Relaxed structures from a DFT study of F on O's site next to a vacancy of Mg in MgO (Fm-3m)

They can include metastable forms and reference structures, such as a clean host or a free molecule. Learned potentials proposed many of the starting structures, and made any amorphous part.

A periodic cell (FMg79O79, charge -1), relaxed in DD-r2SCAN (33.3% exact exchange):
159
Lattice="4.1658 8.3316 -8.3316 8.3316 8.3316 4.1658 8.3316 -8.3316 4.1658" pbc="T T T"
O 8.326 4.169 -6.251
Mg 8.321 6.249 -6.252
Mg 4.162 6.31 -6.31
O 6.249 6.268 -6.268
Mg 8.321 10.414 -6.252
Mg 6.186 8.332 -6.185
Mg 10.48 2.016 -4.165
O 8.31 2.095 -4.165
O 2.082 4.164 -4.163
Mg 4.16 4.174 -4.171
O 6.244 4.169 -4.166
Mg 8.337 4.154 -4.167
O 10.401 4.182 -4.167
Mg 12.484 4.191 -4.165
Mg 6.235 6.245 -4.161
Mg 10.405 6.247 -4.168
O 8.322 6.251 -4.17
Mg 8.323 8.332 -4.163
O 10.405 8.332 -4.171
O 8.322 10.412 -4.17
Mg 10.405 10.416 -4.168
O 10.401 12.481 -4.167
Mg 12.484 12.472 -4.165
O 4.167 6.236 -4.148
O 6.26 8.332 -4.138
Mg 10.482 0 -2.15
O 8.312 0 -2.072
Mg 12.494 2.022 -2.144
O 2.083 2.063 -2.061
Mg 4.154 2.081 -2.077
O 6.237 2.081 -2.077
Mg 8.343 2.073 -2.094
O 10.418 2.083 -2.083
O 14.58 2.063 -2.103
O 4.16 4.159 -2.077
Mg 6.247 4.164 -2.081
O 8.329 4.161 -2.083
Mg 10.42 4.155 -2.092
O 12.498 4.183 -2.07
Mg 14.569 4.173 -2.079
O 16.657 4.163 -2.085
O 6.247 6.244 -2.079
Mg 8.328 6.241 -2.084
Mg 12.492 6.25 -2.079
O 10.411 6.25 -2.088
O 14.573 6.253 -2.08
Mg 16.672 6.26 -2.069
O 8.332 8.332 -2.088
Mg 10.412 8.332 -2.087
O 12.495 8.332 -2.086
Mg 14.58 8.332 -2.083
Mg 8.328 10.422 -2.084
O 10.411 10.413 -2.088
Mg 12.492 10.414 -2.079
O 14.574 10.41 -2.08
Mg 16.672 10.403 -2.07
Mg 10.421 12.509 -2.092
O 12.498 12.48 -2.07
Mg 14.569 12.491 -2.079
O 12.517 0 -1.95
Mg 6.256 -2.092 0
O 8.331 -2.083 -0.004
Mg 10.423 -2.074 -0.011
F 2.204 0 0.002
Mg 4.244 0 0.002
O 6.256 0 0.003
Mg 8.346 0 -0.014
O 10.404 0 0.014
Mg 12.483 0 0.025
Mg 2.021 2.149 0.001
O 4.143 2.067 0.002
Mg 6.256 2.092 0
O 8.331 2.083 -0.003
Mg 10.423 2.074 -0.011
O 12.499 2.095 0.017
Mg 14.567 2.087 0.005
Mg 4.165 4.172 0.005
O 6.241 4.162 0.002
Mg 8.332 4.171 0.006
O 10.414 4.168 0.003
Mg 12.491 4.158 -0.005
O 14.576 4.162 0
Mg 16.669 4.178 -0.001
O 8.334 6.236 -0.014
Mg 10.401 6.244 -0.004
Mg 14.576 6.245 0.003
O 16.641 6.237 0.001
Mg 6.257 6.257 0.013
O 12.489 6.252 0.008
Mg 18.812 6.316 0.001
Mg 8.319 8.332 -0.021
O 10.428 8.332 -0.025
Mg 12.492 8.332 0.001
O 14.563 8.332 0.006
Mg 16.649 8.332 0
O 18.614 8.332 0.001
Mg 10.401 10.419 -0.004
O 12.489 10.411 0.008
Mg 14.576 10.418 0.003
O 8.351 8.332 1.953
Mg 10.352 8.332 2.022
Mg 6.255 -4.176 2.093
Mg 10.403 -4.159 2.081
O 8.332 -4.148 2.072
O 6.241 -2.076 2.078
Mg 8.332 -2.081 2.076
O 10.414 -2.079 2.085
Mg 12.496 -2.086 2.089
O 4.142 0 2.068
Mg 6.252 0 2.088
O 8.326 0 2.083
Mg 10.412 0 2.084
O 12.494 0 2.092
Mg 14.577 0 2.091
O 6.241 2.076 2.078
Mg 8.332 2.081 2.076
O 10.414 2.079 2.085
Mg 12.496 2.086 2.089
O 14.579 2.088 2.087
O 8.332 4.148 2.072
Mg 6.255 4.176 2.093
Mg 10.403 4.159 2.081
O 12.491 4.172 2.089
Mg 14.579 4.168 2.085
O 16.66 4.17 2.083
O 6.251 6.248 2.085
O 18.749 6.249 2.083
Mg 8.328 6.31 2.146
O 10.414 6.268 2.105
Mg 12.485 6.251 2.089
O 14.569 6.251 2.089
Mg 16.674 6.259 2.072
O 12.473 8.332 2.103
Mg 14.585 8.332 2.079
O 8.351 -6.115 4.167
O 10.428 -4.137 4.167
O 8.327 -2.071 4.164
Mg 10.418 -2.075 4.169
O 12.5 -2.082 4.17
Mg 8.33 0 4.165
O 10.41 0 4.164
Mg 12.509 0 4.18
O 14.572 0 4.155
O 8.327 2.072 4.164
Mg 10.418 2.076 4.169
O 12.5 2.082 4.17
Mg 14.589 2.075 4.179
O 16.665 2.096 4.152
O 10.428 4.137 4.167
Mg 12.497 4.159 4.171
O 14.573 4.17 4.168
Mg 16.663 4.161 4.171
O 8.351 6.115 4.167
Mg 10.353 6.183 4.167
O 12.474 6.265 4.168
O 12.478 0 6.239
Mg 14.647 0 6.317
Mg 16.659 2.022 6.312
O 14.582 2.084 6.251

A periodic cell (FMg79O79, charge -1), relaxed in r2SCAN:
159
Lattice="4.2038 8.4076 -8.4076 8.4076 8.4076 4.2038 8.4076 -8.4076 4.2038" pbc="T T T"
Mg 4.2 6.368 -6.368
O 6.305 6.326 -6.326
Mg 8.396 6.306 -6.309
Mg 8.397 10.509 -6.309
Mg 6.242 8.408 -6.24
Mg 10.577 2.034 -4.203
O 8.386 2.114 -4.203
O 2.101 4.202 -4.201
Mg 4.198 4.212 -4.209
O 6.301 4.207 -4.204
Mg 8.414 4.192 -4.205
O 10.496 4.221 -4.205
Mg 12.597 4.229 -4.204
O 4.205 6.293 -4.186
Mg 6.292 6.302 -4.198
O 8.397 6.308 -4.208
Mg 10.5 6.304 -4.206
O 6.317 8.408 -4.176
Mg 8.399 8.408 -4.201
O 10.5 8.408 -4.209
O 8.397 10.507 -4.208
Mg 10.5 10.511 -4.206
O 10.496 12.595 -4.205
Mg 12.597 12.586 -4.204
Mg 10.578 0 -2.17
Mg 12.608 2.04 -2.164
O 8.388 0 -2.091
O 2.101 2.082 -2.079
Mg 4.191 2.1 -2.095
O 6.294 2.1 -2.096
Mg 8.419 2.092 -2.113
O 10.513 2.102 -2.103
O 14.713 2.082 -2.122
O 4.198 4.197 -2.096
Mg 6.304 4.202 -2.1
O 8.405 4.199 -2.102
Mg 10.516 4.192 -2.111
O 12.612 4.222 -2.089
Mg 14.702 4.211 -2.098
O 16.809 4.201 -2.104
O 6.304 6.3 -2.098
Mg 8.404 6.298 -2.103
O 10.506 6.307 -2.107
Mg 12.606 6.307 -2.098
O 14.707 6.31 -2.099
Mg 16.824 6.318 -2.088
O 8.408 8.408 -2.107
Mg 10.507 8.408 -2.106
O 12.609 8.408 -2.105
Mg 14.713 8.408 -2.102
Mg 8.404 10.518 -2.103
O 10.506 10.508 -2.107
Mg 12.606 10.509 -2.098
O 14.706 10.505 -2.099
Mg 16.824 10.498 -2.088
Mg 10.516 12.623 -2.111
O 12.612 12.594 -2.089
Mg 14.702 12.604 -2.098
O 16.809 12.614 -2.104
O 12.631 0 -1.968
Mg 6.313 -2.111 0
O 8.407 -2.101 -0.004
Mg 10.518 -2.093 -0.011
F 2.221 0 0.002
Mg 4.283 0 0.002
O 6.313 0 0.004
Mg 8.423 0 -0.014
O 10.499 0 0.014
Mg 12.597 0 0.025
O 4.18 2.085 0.002
Mg 6.313 2.111 0
O 8.407 2.102 -0.004
Mg 10.518 2.093 -0.011
O 12.613 2.115 0.018
Mg 14.7 2.106 0.005
Mg 2.039 2.169 0.001
Mg 4.203 4.211 0.006
O 6.298 4.2 0.003
Mg 8.408 4.209 0.006
O 10.509 4.206 0.003
Mg 12.605 4.196 -0.006
O 14.709 4.2 0
Mg 16.821 4.216 -0.001
Mg 6.315 6.314 0.014
O 8.41 6.292 -0.014
Mg 10.496 6.301 -0.004
O 12.603 6.309 0.009
Mg 14.709 6.303 0.003
O 16.793 6.293 0.001
Mg 18.984 6.374 0.001
Mg 8.395 8.408 -0.021
O 10.523 8.408 -0.025
Mg 12.606 8.408 0.001
O 14.696 8.408 0.006
Mg 16.801 8.408 0
O 18.784 8.408 0.001
Mg 10.496 10.514 -0.004
O 12.603 10.506 0.009
Mg 14.709 10.513 0.003
O 8.427 8.408 1.971
Mg 10.446 8.408 2.039
Mg 6.312 -4.214 2.112
O 8.408 -4.185 2.09
Mg 10.498 -4.197 2.1
O 6.298 -2.095 2.097
Mg 8.408 -2.1 2.095
O 10.509 -2.098 2.104
Mg 12.61 -2.105 2.108
O 4.18 0 2.087
Mg 6.309 0 2.107
O 8.402 0 2.102
Mg 10.507 0 2.103
O 12.608 0 2.111
Mg 14.71 0 2.11
O 6.298 2.095 2.097
Mg 8.408 2.1 2.095
O 10.509 2.098 2.104
Mg 12.61 2.105 2.108
O 14.712 2.107 2.106
Mg 6.312 4.214 2.112
O 8.408 4.185 2.09
Mg 10.498 4.197 2.1
O 12.605 4.211 2.108
Mg 14.712 4.206 2.104
O 16.812 4.209 2.102
O 6.308 6.305 2.105
O 10.509 6.326 2.125
Mg 12.599 6.308 2.108
O 14.702 6.308 2.108
Mg 16.826 6.316 2.091
O 18.921 6.306 2.101
O 12.587 8.408 2.123
Mg 14.718 8.408 2.098
Mg 8.404 6.368 2.166
O 8.427 -6.17 4.205
O 10.523 -4.174 4.205
O 8.403 -2.09 4.202
Mg 10.513 -2.094 4.207
O 12.615 -2.101 4.208
Mg 8.406 0 4.203
O 10.505 0 4.202
Mg 12.624 0 4.218
O 14.705 0 4.192
O 8.403 2.091 4.202
Mg 10.513 2.094 4.207
O 12.615 2.101 4.208
Mg 14.722 2.093 4.217
O 16.817 2.116 4.19
O 10.523 4.175 4.205
Mg 12.611 4.197 4.209
O 14.706 4.208 4.206
Mg 16.816 4.199 4.21
O 8.427 6.171 4.205
Mg 10.447 6.238 4.205
O 12.588 6.322 4.206
O 12.592 0 6.296
O 14.716 2.103 6.309
Mg 14.781 0 6.375
Mg 16.812 2.04 6.37

A periodic cell (FMg79O79, charge +1, net moment 2 μB), relaxed in HSEsol:
159
Lattice="4.1752 8.3503 -8.3503 8.3503 8.3503 4.1752 8.3503 -8.3503 4.1752" pbc="T T T"
Mg 4.144 6.261 -6.304
O 6.263 6.267 -6.257
Mg 6.262 8.38 -6.215
O 8.339 2.095 -4.18
Mg 10.434 2.087 -4.178
Mg 4.17 4.174 -4.176
O 6.26 4.196 -4.181
Mg 8.354 4.176 -4.177
O 10.435 4.173 -4.181
O 4.201 6.265 -4.193
O 8.322 6.266 -4.196
Mg 10.44 6.261 -4.181
O 6.26 8.326 -4.181
Mg 8.354 8.351 -4.176
O 10.435 8.355 -4.185
O 8.339 10.429 -4.181
Mg 10.433 10.445 -4.179
O 10.422 12.52 -4.174
Mg 12.493 12.574 -4.177
O 12.438 14.618 -4.155
Mg 6.261 6.258 -4.051
O 8.346 0.004 -2.086
Mg 10.425 0.003 -2.088
O 12.556 -0.007 -2.111
O 2.091 2.066 -2.073
Mg 4.169 2.08 -2.083
O 6.257 2.087 -2.086
Mg 8.349 2.089 -2.087
O 10.44 2.082 -2.096
Mg 12.521 2.092 -2.094
O 14.611 2.078 -2.102
O 4.176 4.175 -2.087
Mg 6.262 4.164 -2.067
O 8.344 4.178 -2.095
Mg 10.437 4.171 -2.094
O 12.527 4.172 -2.097
Mg 14.611 4.186 -2.079
O 16.696 4.172 -2.089
O 6.258 6.263 -2.06
Mg 8.355 6.263 -2.073
O 10.433 6.264 -2.107
Mg 12.527 6.262 -2.092
O 14.613 6.262 -2.088
Mg 16.695 6.262 -2.086
O 8.344 8.349 -2.096
Mg 14.611 8.333 -2.079
Mg 10.437 8.356 -2.097
O 12.528 8.356 -2.1
O 16.693 8.355 -2.09
Mg 8.349 10.438 -2.088
O 10.44 10.443 -2.097
Mg 12.52 10.441 -2.093
O 14.611 10.451 -2.113
Mg 10.429 12.525 -2.089
O 12.538 12.535 -2.093
Mg 14.612 12.506 -2.059
Mg 6.305 -2.092 -0.001
O 8.36 -2.087 0.004
Mg 10.436 -2.089 -0.006
Mg 4.234 -0.039 -0.001
O 6.279 0.005 0.005
Mg 8.358 0.007 0
O 10.448 0.004 -0.002
Mg 12.521 0.002 0.001
F 2.088 0.117 0.017
O 4.159 2.069 0.003
Mg 6.268 2.089 0.005
O 8.356 2.092 0.003
Mg 10.44 2.097 -0.004
O 12.529 2.083 -0.003
Mg 14.609 2.1 0.007
Mg 2.088 2.181 -0.007
Mg 4.184 4.182 0.005
O 6.262 4.169 0.007
Mg 8.353 4.184 0.003
O 10.439 4.164 -0.022
Mg 12.524 4.185 -0.003
O 14.608 4.171 0
Mg 16.691 4.172 0
Mg 6.274 6.261 0.021
O 8.342 6.266 -0.009
Mg 10.44 6.26 -0.033
O 12.533 6.266 -0.017
Mg 14.599 6.262 0.009
O 16.686 6.264 0.001
Mg 18.745 6.259 -0.003
Mg 8.351 8.344 -0.001
Mg 12.524 8.342 -0.007
Mg 20.816 8.311 -0.001
O 10.439 8.363 -0.028
O 14.605 8.358 0
Mg 16.69 8.354 0
O 18.769 8.356 0.001
Mg 10.439 10.435 -0.005
O 12.53 10.439 -0.002
Mg 14.609 10.433 0.008
O 10.444 12.523 -0.002
Mg 4.206 -2.09 2.048
O 10.439 6.269 1.967
Mg 10.439 8.295 2.021
Mg 6.273 -4.178 2.088
O 8.359 -4.18 2.09
Mg 10.44 -4.172 2.078
O 6.278 -2.085 2.096
Mg 8.359 -2.089 2.089
O 10.447 -2.089 2.079
Mg 12.52 -2.089 2.106
O 4.144 -0.007 2.064
Mg 6.277 0.004 2.088
O 8.362 0.006 2.09
Mg 10.441 -0.01 2.077
O 12.526 0.001 2.09
Mg 14.612 0.011 2.109
Mg 4.178 2.092 2.084
O 6.263 2.086 2.09
Mg 8.357 2.103 2.088
O 10.441 2.108 2.111
Mg 12.521 2.102 2.09
O 14.607 2.086 2.089
Mg 6.264 4.183 2.089
O 8.359 4.181 2.099
Mg 10.439 4.24 2.053
O 12.517 4.18 2.097
Mg 14.609 4.184 2.088
O 16.697 4.173 2.089
O 6.259 6.266 2.092
Mg 8.414 6.261 2.134
Mg 12.463 6.261 2.13
O 14.61 6.266 2.091
Mg 16.695 6.263 2.088
O 18.775 6.266 2.096
O 8.375 8.347 2.115
O 12.501 8.348 2.114
Mg 14.612 8.343 2.088
O 8.367 -6.282 4.175
Mg 8.344 -4.169 4.173
O 10.44 -4.16 4.172
O 8.352 -2.089 4.172
Mg 10.439 -2.092 4.177
O 12.528 -2.089 4.179
Mg 8.344 -0.013 4.172
O 10.44 -0.026 4.172
Mg 12.535 -0.013 4.18
O 14.613 0.009 4.185
Mg 10.439 1.968 4.168
O 8.377 2.109 4.174
O 12.5 2.107 4.178
Mg 14.618 2.093 4.179
O 16.705 2.081 4.178
O 10.438 4.177 4.188
Mg 12.558 4.222 4.174
O 14.626 4.169 4.18
Mg 16.707 4.168 4.175
O 12.61 6.267 4.196
Mg 14.611 -0.006 6.264
Mg 12.529 2.09 6.261
O 14.614 2.086 6.264
Mg 16.708 2.079 6.265
O 12.512 4.184 6.257

A periodic cell (FMg79O79, net moment 1 μB), relaxed in HSEsol:
159
Lattice="4.1752 8.3503 -8.3503 8.3503 8.3503 4.1752 8.3503 -8.3503 4.1752" pbc="T T T"
Mg 4.228 6.26 -6.317
Mg 6.261 8.291 -6.201
O 6.261 6.266 -6.139
O 8.342 2.092 -4.179
Mg 10.433 2.084 -4.178
Mg 4.173 4.182 -4.173
O 6.259 4.163 -4.153
Mg 8.349 4.183 -4.174
O 10.44 4.166 -4.177
Mg 12.517 4.176 -4.176
O 4.163 6.264 -4.158
O 8.359 6.264 -4.162
Mg 10.428 6.26 -4.184
Mg 8.349 8.341 -4.172
Mg 12.516 8.339 -4.177
O 10.44 8.359 -4.18
O 8.343 10.429 -4.179
Mg 10.433 10.444 -4.178
O 10.416 12.513 -4.178
Mg 12.488 12.59 -4.176
O 12.401 14.617 -4.176
Mg 6.26 6.258 -4.141
O 6.259 8.361 -4.149
O 8.35 0.003 -2.087
Mg 10.434 -0.009 -2.087
O 12.546 -0.004 -2.109
O 2.089 2.063 -2.071
Mg 4.171 2.077 -2.082
O 6.258 2.079 -2.081
Mg 8.35 2.087 -2.087
O 10.441 2.079 -2.094
Mg 12.529 2.077 -2.093
O 14.61 2.063 -2.103
O 4.17 4.167 -2.079
Mg 6.261 4.168 -2.08
O 8.35 4.171 -2.087
Mg 10.438 4.168 -2.094
O 12.53 4.167 -2.095
Mg 14.611 4.176 -2.079
O 6.257 6.262 -2.076
Mg 8.35 6.262 -2.087
O 10.442 6.262 -2.098
Mg 12.527 6.26 -2.091
O 14.613 6.26 -2.088
Mg 14.61 8.339 -2.079
O 8.35 8.353 -2.087
Mg 10.438 8.356 -2.095
O 12.53 8.357 -2.098
Mg 8.35 10.437 -2.087
O 10.441 10.443 -2.095
Mg 12.527 10.452 -2.091
O 14.61 10.46 -2.113
Mg 10.437 12.534 -2.088
O 12.53 12.529 -2.093
Mg 14.611 12.59 -2.051
Mg 6.296 -2.092 0.003
O 8.361 -2.088 0.005
Mg 10.446 -2.09 -0.008
Mg 4.236 -0.06 0.001
O 6.287 0.01 0.004
Mg 8.358 0.005 0.002
O 10.443 0.009 0.003
Mg 12.524 -0.008 0.006
F 2.087 0.112 0
O 4.158 2.063 0.002
Mg 6.266 2.084 0.004
O 8.357 2.092 0.005
Mg 10.441 2.094 -0.004
O 12.524 2.085 0.001
Mg 14.609 2.084 0.005
Mg 2.087 2.166 0
Mg 4.182 4.176 0.002
O 6.26 4.166 0.003
Mg 8.35 4.184 0
O 10.44 4.163 -0.021
Mg 12.526 4.182 -0.001
O 14.61 4.166 -0.002
Mg 16.693 4.168 0
Mg 6.271 6.26 0.009
O 8.34 6.264 -0.012
Mg 10.439 6.259 -0.033
O 12.536 6.264 -0.016
Mg 14.603 6.26 0.009
O 16.689 6.262 -0.005
Mg 18.754 6.259 -0.002
Mg 8.35 8.341 -0.002
Mg 12.526 8.343 -0.005
Mg 20.813 8.291 0
O 10.441 8.361 -0.025
O 14.607 8.359 -0.002
Mg 16.692 8.356 -0.001
O 18.762 8.361 -0.003
Mg 10.441 10.435 -0.004
O 12.526 10.435 0
Mg 14.609 10.444 0.005
O 10.44 12.517 0.003
Mg 4.12 -2.09 2.034
O 10.438 6.266 1.965
Mg 10.438 8.291 2.026
Mg 6.264 -4.169 2.089
O 8.358 -4.184 2.093
Mg 10.439 -4.174 2.08
O 6.279 -2.086 2.1
Mg 8.354 -2.09 2.09
O 10.436 -2.09 2.089
Mg 12.523 -2.09 2.092
O 4.152 -0.004 2.067
Mg 6.267 -0.008 2.089
O 8.361 0.007 2.094
Mg 10.439 -0.012 2.08
O 12.519 0.007 2.099
Mg 14.611 0.005 2.096
Mg 4.169 2.077 2.084
O 6.262 2.085 2.089
Mg 8.354 2.102 2.09
O 10.439 2.11 2.115
Mg 12.523 2.102 2.092
O 14.608 2.092 2.096
O 4.166 4.167 2.083
Mg 6.26 4.182 2.087
O 8.355 4.178 2.093
Mg 10.438 4.24 2.052
O 12.52 4.178 2.094
Mg 14.613 4.183 2.089
O 16.7 4.171 2.088
O 6.245 6.264 2.076
Mg 8.404 6.26 2.142
Mg 12.471 6.26 2.143
O 14.625 6.265 2.079
Mg 16.7 6.262 2.088
O 18.775 6.265 2.097
O 8.372 8.347 2.109
O 12.503 8.347 2.11
Mg 14.615 8.341 2.088
O 8.366 -6.288 4.174
O 10.437 -4.167 4.176
O 8.351 -2.09 4.176
Mg 10.437 -2.094 4.176
O 12.523 -2.09 4.175
O 10.437 -0.023 4.176
Mg 12.533 -0.012 4.178
O 14.61 0.008 4.181
Mg 10.437 1.976 4.176
O 8.376 2.11 4.174
O 12.498 2.11 4.178
Mg 14.617 2.094 4.179
O 16.706 2.079 4.18
O 10.437 4.175 4.175
Mg 12.561 4.239 4.176
O 14.634 4.163 4.179
Mg 16.707 4.168 4.177
O 12.648 6.266 4.177
Mg 12.521 -2.09 6.261
O 12.514 0.007 6.257
Mg 14.607 -0.008 6.262
Mg 12.521 2.102 6.261
O 14.612 2.085 6.262
Mg 16.705 2.077 6.267
O 12.519 4.178 6.258

A periodic cell (FMg79O79, charge -1), relaxed in HSEsol:
159
Lattice="4.1752 8.3503 -8.3503 8.3503 8.3503 4.1752 8.3503 -8.3503 4.1752" pbc="T T T"
Mg 4.171 6.324 -6.324
O 6.263 6.282 -6.282
Mg 8.34 6.263 -6.266
Mg 8.34 10.438 -6.266
Mg 6.2 8.35 -6.197
Mg 10.504 2.021 -4.175
O 8.329 2.1 -4.174
O 2.087 4.173 -4.172
Mg 4.169 4.183 -4.18
O 6.258 4.179 -4.175
Mg 8.356 4.164 -4.176
O 10.424 4.192 -4.177
Mg 12.512 4.201 -4.175
O 4.177 6.25 -4.158
Mg 6.249 6.259 -4.17
O 8.34 6.265 -4.179
Mg 10.428 6.261 -4.177
Mg 8.342 8.35 -4.173
O 10.429 8.35 -4.18
O 8.34 10.436 -4.179
Mg 10.428 10.44 -4.177
O 10.424 12.509 -4.177
Mg 12.512 12.5 -4.175
O 6.274 8.35 -4.147
Mg 10.505 0 -2.155
O 8.331 0 -2.076
Mg 12.522 2.027 -2.148
O 2.088 2.068 -2.065
Mg 4.163 2.086 -2.081
O 6.251 2.086 -2.081
Mg 8.361 2.078 -2.098
O 10.441 2.088 -2.088
O 14.613 2.068 -2.107
O 4.169 4.169 -2.081
Mg 6.261 4.174 -2.085
O 8.347 4.17 -2.087
Mg 10.444 4.164 -2.097
O 12.526 4.192 -2.075
Mg 14.602 4.182 -2.084
O 16.695 4.172 -2.09
O 6.261 6.258 -2.083
Mg 8.347 6.255 -2.088
O 10.435 6.264 -2.092
Mg 12.52 6.264 -2.083
O 14.606 6.267 -2.084
Mg 16.709 6.275 -2.074
O 8.351 8.35 -2.093
Mg 10.435 8.35 -2.092
O 12.523 8.35 -2.091
Mg 14.612 8.35 -2.087
Mg 8.347 10.446 -2.088
O 10.435 10.437 -2.092
Mg 12.52 10.437 -2.083
O 14.606 10.434 -2.084
Mg 16.709 10.426 -2.074
Mg 10.444 12.537 -2.097
O 12.526 12.508 -2.075
Mg 14.602 12.519 -2.084
O 16.695 12.528 -2.09
O 12.545 0 -1.955
Mg 6.27 -2.097 0
O 8.349 -2.087 -0.004
Mg 10.446 -2.079 -0.011
F 2.206 0 0.002
Mg 4.254 0 0.002
O 6.27 0 0.004
Mg 8.365 0 -0.014
O 10.427 0 0.014
Mg 12.511 0 0.025
O 4.152 2.071 0.002
Mg 6.27 2.097 0
O 8.349 2.088 -0.004
Mg 10.446 2.079 -0.011
O 12.527 2.1 0.017
Mg 14.6 2.091 0.005
Mg 2.026 2.155 0.001
Mg 4.175 4.182 0.005
O 6.255 4.171 0.002
Mg 8.351 4.18 0.006
O 10.437 4.177 0.003
Mg 12.519 4.167 -0.005
O 14.609 4.172 0
Mg 16.706 4.187 -0.001
O 8.353 6.249 -0.014
Mg 6.272 6.271 0.013
Mg 10.425 6.258 -0.004
O 12.518 6.266 0.008
Mg 14.609 6.26 0.003
O 16.679 6.25 0.001
Mg 18.854 6.329 0.001
Mg 8.338 8.35 -0.022
O 10.452 8.35 -0.026
Mg 12.52 8.35 0.001
O 14.596 8.35 0.006
Mg 16.687 8.35 0
O 18.656 8.35 0.001
Mg 10.425 10.443 -0.004
O 12.518 10.435 0.008
Mg 14.609 10.441 0.003
O 8.37 8.35 1.958
Mg 10.376 8.35 2.025
Mg 6.269 -4.185 2.098
O 8.351 -4.157 2.076
Mg 10.426 -4.168 2.086
O 6.255 -2.081 2.083
Mg 8.351 -2.086 2.081
O 10.437 -2.084 2.09
Mg 12.524 -2.09 2.094
O 4.151 0 2.073
Mg 6.266 0 2.092
O 8.345 0 2.088
Mg 10.436 0 2.089
O 12.522 0 2.097
Mg 14.609 0 2.095
O 6.255 2.081 2.083
Mg 8.351 2.086 2.081
O 10.437 2.084 2.09
Mg 12.524 2.091 2.094
O 14.612 2.093 2.092
Mg 6.269 4.186 2.098
O 8.351 4.157 2.076
Mg 10.426 4.169 2.086
O 12.519 4.182 2.094
Mg 14.611 4.177 2.09
O 16.698 4.18 2.088
O 6.265 6.262 2.09
O 10.438 6.282 2.11
Mg 12.513 6.265 2.094
O 14.602 6.265 2.094
Mg 16.712 6.273 2.077
O 18.791 6.263 2.087
O 12.501 8.35 2.108
Mg 14.618 8.35 2.084
Mg 8.346 6.323 2.15
O 8.369 -6.129 4.176
O 10.451 -4.146 4.177
O 8.345 -2.076 4.174
Mg 10.442 -2.08 4.179
O 12.528 -2.087 4.179
Mg 8.348 0 4.174
O 10.434 0 4.174
Mg 12.537 0 4.189
O 14.605 0 4.164
O 8.345 2.076 4.174
Mg 10.442 2.08 4.179
O 12.529 2.087 4.179
Mg 14.622 2.079 4.189
O 16.703 2.101 4.162
O 10.451 4.146 4.177
Mg 12.525 4.169 4.181
O 14.606 4.179 4.178
Mg 16.701 4.17 4.181
O 8.369 6.129 4.176
Mg 10.376 6.196 4.176
O 12.502 6.279 4.178
O 12.506 0 6.253
Mg 14.68 0 6.331
Mg 16.697 2.027 6.326
O 14.615 2.089 6.265
